Relaxed surfaces of OsSbO4 (C2/c)

Miller indices refer to the conventional cell with roughly a = 12.1 Å, b = 4.8 Å, c = 5.5 Å, beta = 99.9°. A slab's termination, or an adsorbate's site, needn't be the most stable one. Unless it was free, the lattice is the bulk crystal's, which may come from another functional.

A (11-1) slab (24 O, 6 Os and 6 Sb atoms, net moment 1.8 μB), relaxed in r2SCAN:
36
Lattice="6.4179 0 0 2.656 6.7222 0 0 0 25.0823" pbc="T T F"
O 5.483 2.988 7.214
Sb 7.52 3.125 7.337
O 7.45 5.019 7.841
O 4.634 0.824 8.645
O 2.956 2.924 8.824
Os 4.859 2.657 8.975
Os 6.382 5.966 9.093
O 6.925 2.428 9.155
O 5.164 4.533 9.35
O 2.31 0.335 10.005
Sb 1.953 2.244 10.57
O 7.26 5.652 10.697
O 4.555 2.326 10.859
Sb 3.402 5.804 10.908
O 0.409 0.986 11.555
O 6.536 3.502 12.229
O 4.746 5.495 12.381
Os 5.407 1.978 12.541
Os 6.735 5.339 12.541
O 2.306 5.184 12.701
O 4.277 0.454 12.853
O 3.986 2.97 13.527
O 6.258 1.63 14.224
Sb 3.649 4.874 14.174
O 6.209 5.026 14.385
Sb 2.442 1.712 14.513
O 2.085 3.621 15.077
O 8.306 6.146 15.733
O 3.888 1.528 15.928
Os 7.087 4.712 15.989
Os 5.954 1.299 16.108
O 1.44 1.032 16.258
O 6.179 3.133 16.437
O 6.02 5.659 17.242
Sb 3.293 0.832 17.745
O 5.33 0.968 17.869

A (100) slab (16 O, 4 Os and 4 Sb atoms), relaxed in r2SCAN:
24
Lattice="4.7568 0 0 0 5.4419 0 0 0 26.1142" pbc="T T F"
Sb 1.067 1.234 7.637
O 4.255 2.142 8.293
O 0.472 4.918 8.271
O 2.042 1.069 9.4
O 2.531 3.714 9.636
Os 3.543 2.208 10.092
Os 1.124 4.842 10.102
O 4.44 0.596 10.701
O 0.183 3.323 10.666
O 2.757 2.085 11.935
O 1.885 4.853 11.971
Sb 3.375 0.32 12.957
Sb 1.382 3.015 13.158
O 2.872 3.925 14.143
O 2 1.25 14.179
O 4.574 0.013 15.448
O 0.317 2.74 15.413
Os 1.214 1.128 16.022
Os 3.633 3.935 16.012
O 2.226 5.063 16.478
O 2.715 2.266 16.714
O 0.502 1.193 17.822
O 4.285 3.86 17.843
Sb 3.69 2.101 18.477

A (110) slab (24 O, 6 Os and 6 Sb atoms, net moment 1.1 μB), relaxed in r2SCAN with the first 12 atoms held:
36
Lattice="5.4419 0 0 -1.0533 6.3309 0 0 0 27.236" pbc="T T F"
O 2.333 5.951 11.598
Os 3.862 5.029 12.293
O -0.051 4.106 12.987
O 2.669 3.956 13.356
Sb 3.028 1.35 13.559
O 4.817 0.105 13.697
O 1.239 2.147 14.525
Os 1.141 4.135 14.497
O 1.043 6.123 14.469
O 3.96 1.835 15.297
Sb 0.307 0.589 15.435
O -0.388 4.314 15.638
O 4.809 0.881 6.459
Os 5.053 0.364 8.04
O 0.137 5.908 8.473
O 2.714 5.628 8.946
Sb 2.935 3.186 9.178
O 4.716 1.743 9.38
O 2.043 1.583 10.089
O 1.234 3.907 10.127
Os 1.148 5.929 10.131
O 3.953 3.646 10.847
Sb 0.289 2.333 11.052
O -0.436 6.138 11.214
O 2.323 4.155 15.976
Os 3.839 3.31 16.708
O -0.143 2.337 17.571
O 2.681 2.205 17.856
Sb 1.989 6.031 18.009
O 3.737 4.656 18.108
O 0.956 4.418 18.718
O 1.268 0.464 18.898
Os 1.141 2.48 18.885
O 4 0.145 19.665
Sb -0.858 5.361 19.806
O 1.126 2.515 20.571

A (10-1) slab (32 O, 8 Os and 8 Sb atoms), relaxed in r2SCAN:
48
Lattice="4.7568 0 0 0 12.199 0 0 0 24.201" pbc="T T F"
O 0.978 2.499 6.759
O 1.4 8.598 6.759
O 0.629 0.024 7.792
O 1.749 6.123 7.792
Sb 3.313 5.053 8.232
Sb 3.822 11.153 8.232
Os 1.241 1.791 8.263
Os 1.137 7.891 8.263
O 2.058 3.55 8.897
O 0.321 9.649 8.897
O 2.744 0.854 8.965
O 4.391 6.954 8.965
O 0.218 2.053 9.806
O 2.16 8.153 9.806
O 2.895 5.472 10.209
O 4.24 11.571 10.209
Os 3.524 1.158 10.815
Sb 1.377 4.195 10.781
Os 3.611 7.257 10.815
Sb 1.001 10.295 10.781
O 2.782 2.9 11.422
O 4.354 9 11.422
O 2.099 0.338 11.71
O 0.279 6.438 11.71
O 4.478 1.298 12.491
O 2.658 7.397 12.491
O 1.975 4.835 12.779
O 0.403 10.935 12.779
Os 1.146 0.478 13.386
Sb 3.379 3.54 13.42
Os 1.233 6.578 13.386
Sb 3.756 9.64 13.42
O 1.862 2.264 13.992
O 0.516 8.363 13.992
O 4.539 5.682 14.395
O 2.597 11.782 14.395
O 0.366 0.781 15.236
O 2.013 6.881 15.236
O 2.699 4.186 15.304
O 4.436 10.285 15.304
Os 3.516 5.944 15.938
Os 3.62 12.044 15.938
Sb 1.443 2.682 15.969
Sb 0.935 8.782 15.969
O 3.008 1.613 16.409
O 4.128 7.712 16.409
O 3.779 5.237 17.442
O 3.357 11.337 17.442

A (010) slab (40 O, 10 Os and 10 Sb atoms), relaxed in r2SCAN:
60
Lattice="5.4419 0 0 -2.1067 11.7342 0 0 0 28.2522" pbc="T T F"
O -1.449 8.947 6.664
Os -1.498 8.876 8.345
Sb 3.797 0.167 8.418
O 2.196 1.159 9.025
O -0.542 3.661 9.044
O -1.895 10.617 9.005
O -0.064 8.09 9.141
O 2.573 8.203 9.468
O 0.887 10.568 9.689
O 4.91 1.113 9.811
Sb 1.246 0.095 10.37
Os 4.813 2.966 10.585
Os 1.077 8.815 10.557
Sb 2.913 5.899 10.763
O 1.203 6.984 11.372
O 0.89 2.311 11.492
O -0.79 4.737 11.474
O -0.441 9.332 11.564
O 3.52 2.419 11.753
O 2.302 9.455 11.881
O 1.931 4.774 12.142
O 3.88 6.985 12.139
Sb 0.23 5.883 12.793
Os 2.072 2.956 12.941
Os 3.778 8.808 12.923
Sb 1.884 11.724 13.125
O 2.204 1.102 13.705
O -1.779 10.629 13.723
O 0.568 3.534 13.971
O -0.186 8.23 13.987
O 3.289 3.534 14.274
O 2.535 8.231 14.258
O 4.925 1.102 14.54
O 0.942 10.629 14.522
Sb -0.837 11.724 15.121
Os 4.793 2.956 15.305
Os 1.057 8.808 15.323
Sb 2.951 5.883 15.453
O -0.79 4.774 16.104
O 1.159 6.985 16.106
O -0.42 9.455 16.364
O 0.799 2.419 16.492
O 2.28 9.332 16.681
O 3.61 2.311 16.753
O 1.931 4.737 16.772
O 3.924 6.984 16.873
Sb 0.192 5.898 17.483
Os 2.092 2.966 17.661
Os 3.798 8.815 17.689
Sb 3.967 0.095 17.875
O 2.188 1.113 18.434
O -1.834 10.568 18.557
O -0.148 8.203 18.778
O 2.657 8.09 19.105
O 4.917 1.159 19.221
O 2.178 3.66 19.202
O 0.826 10.617 19.241
Sb 1.076 0.167 19.828
Os 1.223 8.876 19.9
O 1.272 8.947 21.582

A (111) slab (32 O, 8 Os and 8 Sb atoms, net moment 1.9 μB), relaxed in r2SCAN:
48
Lattice="6.4179 0 0 -0.8697 7.1753 0 0 0 27.0365" pbc="T T F"
O 0.994 0.755 7.207
O 3.914 6.696 7.285
Os 6.211 0.19 8.396
O 5.37 1.896 8.526
O 1.198 3.51 8.462
O 3.774 4.019 8.467
O -0.388 5.618 8.534
Sb 2.714 5.732 8.522
Sb 2.557 2.068 8.624
Os 5.731 3.753 8.714
O 1.165 0.901 9.727
O 3.929 6.659 9.864
O 5.571 3.781 10.559
O 2.879 2.407 10.66
Sb 1.428 1.233 11.706
O 5.136 1.386 11.807
O 1.921 6.913 11.776
Os 4.3 3.093 11.872
O 3.523 4.83 11.89
O -0.564 6.495 11.912
Os 3.888 6.694 11.881
Sb 0.822 5.018 12.01
O 5.757 3.846 13.059
O 3.105 2.436 13.243
O 3.785 6.732 13.793
O 1.134 5.322 13.977
Sb -0.349 4.15 15.026
O 1.036 2.673 15.125
O 3.368 4.338 15.146
O 2.624 0.607 15.23
Os 3.002 2.474 15.156
Os 2.591 6.075 15.165
Sb -0.086 0.76 15.331
O 4.97 2.255 15.261
O 4.011 6.761 16.376
O 1.319 5.387 16.478
O 2.962 2.509 17.173
O 0.177 1.092 17.31
Os 1.16 5.415 18.323
Sb 4.333 7.1 18.412
O 2.39 0.097 18.511
Sb 4.177 3.436 18.514
O 0.86 3.55 18.503
Os 1.549 1.803 18.64
O 3.117 5.149 18.57
O 5.692 5.658 18.574
O 0.348 1.238 19.83
O 2.977 2.472 19.751

A (221) slab (48 O, 12 Os and 12 Sb atoms, net moment 0.3 μB), relaxed in r2SCAN with the first 30 atoms held:
72
Lattice="6.4179 0 0 0.0234 11.8779 0 0 0 26.9965" pbc="T T F"
Os 4.785 8.218 11.327
O 2.808 8.441 11.268
O 0.344 7.994 11.385
O 4.059 3.769 11.479
O 0.206 5.168 11.684
Sb 1.424 9.87 11.677
O 5.212 10.014 11.837
Os 4.35 11.664 12.323
O 3.465 1.437 12.808
Sb 0.835 1.581 12.969
O 2.053 6.283 12.961
O 4.618 7.682 13.167
Os 3.892 3.233 13.319
O 1.915 3.457 13.26
O 5.869 3.01 13.378
O 3.189 10.663 13.471
O 5.731 0.183 13.677
Sb 0.531 4.885 13.669
O 4.319 5.029 13.83
Os 3.457 6.68 14.315
O 2.595 8.33 14.801
O 1.16 1.298 14.954
Sb 6.383 8.474 14.961
O 3.725 2.697 15.159
Os 3.022 10.126 15.311
O 1.045 10.35 15.253
O 4.999 9.903 15.37
O 2.296 5.678 15.463
O 4.861 7.077 15.669
Sb 6.079 11.779 15.661
O 0.17 9.192 6.999
Os 6.023 9.761 8.475
O 5.363 11.542 8.629
O 3.854 4.474 8.971
Sb 2.675 11.702 8.992
O 1.248 1.237 9.13
O 0.061 5.826 9.224
O 3.77 1.608 9.384
O 4.939 8.674 9.434
Os 5.787 1.364 9.466
O 1.002 10.333 9.705
O 6.051 3.188 9.806
Sb 2.715 3.242 9.98
Os 5.312 4.889 10.2
O 4.385 6.426 10.802
O 2.934 11.285 10.933
Sb 1.706 6.556 10.954
O 5.6 0.772 11.219
O 3.316 0.026 15.906
Os 2.599 1.733 16.324
O 1.701 3.365 16.878
O 0.318 8.158 16.926
Sb 5.615 3.483 17.105
Os 2.222 5.177 17.227
O 2.982 9.549 17.22
O 0.223 5.351 17.412
O 4.114 4.896 17.487
O 1.252 0.93 17.572
O 3.946 2.084 17.663
Sb 5.299 6.85 17.733
O 2.519 6.889 17.944
Os 1.656 8.472 18.443
O 0.837 10.232 18.725
Sb 4.255 10.122 18.752
O 5.856 3.068 18.993
O 3.18 11.738 19.065
Os 1.172 0.078 19.218
O 5.636 0.221 19.275
O 0.374 7.615 19.391
Sb 4.455 1.762 19.59
O 2.973 8.924 19.738
O 1.377 0.803 20.73

A (310) slab (32 O, 8 Os and 8 Sb atoms), relaxed in r2SCAN with the first 17 atoms held:
48
Lattice="5.4419 0 0 -1.0533 9.2377 0 0 0 26.2118" pbc="T T F"
Sb 4.696 2.997 11.024
O 0.186 4.8 10.968
O 2.907 4.157 11.497
Os 0.088 6.56 11.892
O 2.71 8.963 12.287
Sb 1.975 0.886 12.759
O -0.011 8.321 12.815
O 4.001 6.173 12.979
O 1.28 5.865 13.232
Os 2.809 4.723 13.402
O 4.337 3.581 13.572
O 1.616 3.273 13.825
O 0.186 1.126 13.989
Sb 3.642 8.56 14.045
O 2.907 0.483 14.518
Os 0.088 2.886 14.913
O 2.71 5.289 15.308
O 4.204 4.007 6.343
Os 3.918 2.732 7.417
O -0.165 1.506 7.487
O 2.378 1.771 7.546
O 0.193 8.508 7.999
Sb 4.634 6.921 8.34
O 2.903 7.833 8.49
Os 1.141 1.003 8.827
O 3.714 3.348 9.247
O 0.97 2.813 9.737
Sb 1.924 4.593 9.8
O 2.491 0.437 10.044
O 5.174 0.573 10.062
Os 2.801 8.426 10.328
O 4.346 7.109 10.384
O 1.581 6.977 10.744
O -0.037 4.629 15.837
Sb 0.919 6.441 15.884
O 4.109 2.301 16.006
O 1.312 2.4 16.392
Os 2.819 1.075 16.507
O 0.451 8.887 16.839
O 3.029 8.865 16.813
O 4.601 6.719 17.038
Sb 3.536 5.031 17.125
O 1.862 6.034 17.559
Os 4.442 8.532 17.961
O 2.663 1.674 18.359
Sb 0.983 2.654 18.423
O 5.286 1.108 18.524
O 4.467 7.798 19.47

A (11-2) slab (40 O, 10 Os and 10 Sb atoms, net moment 0.4 μB), relaxed in r2SCAN with the first 24 atoms held:
60
Lattice="6.4179 0 0 -1.9991 10.0299 0 0 0 26.0738" pbc="T T F"
Os 0.752 8.059 10.944
Sb 1.022 1.331 11.446
O -0.652 9.357 11.496
O 3.652 1.474 11.608
O -0.409 6.802 11.806
O 3.865 4.996 11.909
Os -0.576 4.912 12.124
O 1.401 4.827 12.339
O 5.674 3.021 12.442
O 1.614 8.349 12.64
O 5.917 0.466 12.752
Sb 4.244 8.492 12.802
Os 4.514 1.764 13.304
Sb 2.784 5.067 13.806
O 3.11 3.063 13.855
O -1.004 5.21 13.967
O 3.353 0.507 14.165
O -0.79 8.731 14.268
Os 1.186 8.647 14.483
O 3.163 8.563 14.698
O 1.019 6.757 14.802
O 5.375 2.055 14.999
O 1.262 4.201 15.111
Sb 1.588 2.197 15.161
O -0.303 8.534 6.363
O -0.365 5.675 7.43
Os 0.315 7.38 7.431
O 2.181 7.347 7.596
O 0.145 3.077 7.894
O 4.662 0.829 7.978
Sb 0.273 1.128 8.029
Os 5.373 4.359 8.666
O 3.919 5.64 9.11
Sb 3.428 7.718 9.083
O -0.09 7.619 9.267
O 4.209 3.069 9.444
O 2.111 1.259 9.541
Os 4.006 1.18 9.738
O 6.062 1.102 9.991
O 2.018 9.238 10.017
O -0.108 4.659 10.239
Sb 2.514 4.727 10.435
O 2.211 6.792 10.443
Os -0.107 5.497 15.666
Sb 4.56 8.771 16.177
O 4.859 6.751 16.26
O 0.688 8.913 16.403
O 2.977 2.541 16.588
O 5.162 4.267 16.562
Os 5.018 2.412 16.877
O 0.511 2.275 17.075
O 4.864 0.446 17.225
O 1.13 5.752 17.207
O 2.994 7.958 17.378
Sb 3.05 5.987 17.521
Os 1.605 9.331 17.96
O 2.203 0.529 18.392
Sb 2.242 2.476 18.509
O 4.324 2.653 18.62
O 1.708 8.665 19.508
